Relaxed surfaces of MgHg4Te5 (I-4)

Miller indices refer to the conventional cell with roughly a = 10.4 Å, c = 6.6 Å. A slab's termination, or an adsorbate's site, needn't be the most stable one. Unless it was free, the lattice is the bulk crystal's, which may come from another functional.

A (132) slab (20 Hg, 5 Mg and 25 Te atoms), relaxed in r2SCAN with the first 10 atoms held:
50
Lattice="8.0215 0 0 -2.6701 18.9082 0 0 0 23.644" pbc="T T F"
Te 2.673 0.944 11.82
Hg 2.672 3.786 11.82
Te 5.363 4.709 11.792
Hg 5.351 7.559 11.825
Hg 0.005 11.342 11.815
Te 2.679 12.325 11.821
Mg 2.676 15.125 11.82
Te 5.315 16.06 11.816
Hg 5.344 18.904 11.822
Te 0.015 8.498 11.852
Te 2.746 0.894 6.97
Te 5.474 4.64 7.035
Te 0.085 8.483 6.969
Te 2.727 12.223 6.965
Te 5.429 16.008 6.976
Hg 3.054 3.536 7.806
Hg 5.724 7.294 7.795
Mg 0.358 11.092 7.797
Hg 3.023 14.871 7.785
Hg -2.324 18.655 7.777
Hg 3.92 0.049 9.371
Mg 6.649 3.808 9.424
Hg 1.248 7.642 9.374
Hg 3.909 11.4 9.375
Hg -1.421 15.177 9.392
Te 6.626 1.002 9.541
Te 1.262 4.77 9.538
Te 3.963 8.545 9.548
Te -1.386 12.309 9.518
Te 1.295 16.096 9.584
Te 6.627 0.973 14.119
Te 1.283 4.787 14.101
Te 3.939 8.544 14.103
Te -1.391 12.341 14.09
Te 1.311 16.084 14.066
Hg 6.594 3.837 14.243
Mg 1.299 7.595 14.219
Hg 3.911 0.036 14.268
Hg 3.929 11.414 14.267
Hg -1.417 15.203 14.27
Hg 5.727 7.307 15.837
Hg 0.36 11.084 15.837
Mg -2.316 18.658 15.831
Hg 3.024 3.524 15.864
Hg 3.048 14.874 15.877
Te 0.12 8.426 16.605
Te 2.724 0.875 16.665
Te 5.427 4.663 16.658
Te 2.751 12.234 16.684
Te 5.444 16.053 16.675

A (210) slab (20 Hg, 5 Mg and 25 Te atoms), relaxed in r2SCAN:
50
Lattice="6.5518 0 0 0 23.1544 0 0 0 23.6373" pbc="T T F"
Te 4.999 4.638 7.017
Te 4.917 9.294 6.963
Te 4.927 13.867 6.996
Te 4.936 18.506 6.97
Te 4.929 23.15 6.951
Hg 3.66 2.331 7.779
Hg 3.665 6.942 7.781
Mg 3.64 11.577 7.813
Hg 3.62 16.199 7.79
Hg 3.632 20.831 7.773
Mg 6.44 4.631 9.405
Hg 6.37 9.278 9.36
Hg 6.347 13.885 9.412
Hg 6.363 18.518 9.388
Hg 6.359 23.143 9.365
Te 1.481 2.32 9.508
Te 1.482 6.942 9.513
Te 1.519 11.584 9.541
Te 1.487 16.201 9.566
Te 1.508 20.835 9.563
Hg 3.192 2.297 11.794
Te 4.859 4.621 11.76
Hg 3.192 6.951 11.79
Te 4.86 9.262 11.819
Hg 3.192 11.572 11.847
Hg 3.192 16.227 11.843
Te 4.818 18.565 11.829
Mg 3.156 20.839 11.819
Te 4.818 23.113 11.808
Te 4.859 13.902 11.878
Te 1.487 2.323 14.071
Te 1.519 6.94 14.096
Te 1.482 11.582 14.125
Te 1.481 16.204 14.129
Te 1.508 20.843 14.075
Hg 6.363 0.006 14.249
Hg 6.347 4.638 14.225
Mg 6.44 13.892 14.232
Hg 6.37 9.246 14.277
Hg 6.359 18.535 14.272
Hg 3.62 2.324 15.847
Mg 3.64 6.946 15.824
Hg 3.665 11.582 15.856
Hg 3.66 16.193 15.858
Hg 3.632 20.847 15.864
Te 4.927 4.656 16.641
Te 4.999 13.886 16.621
Te 4.936 0.017 16.667
Te 4.917 9.229 16.674
Te 4.929 18.528 16.687
